Relaxed crystal structures

Ti4NbBi4 (I4/m), relaxed in PBEsol:
{"group": "I4/m", "cell": {"a": 10.529, "c": 3.601}, "sites": [["Ti", "8h", 0.3205, 0.3867, 0], ["Nb", "2a", 0, 0, 0], ["Bi", "8h", 0.0637, 0.2914, 0]]}
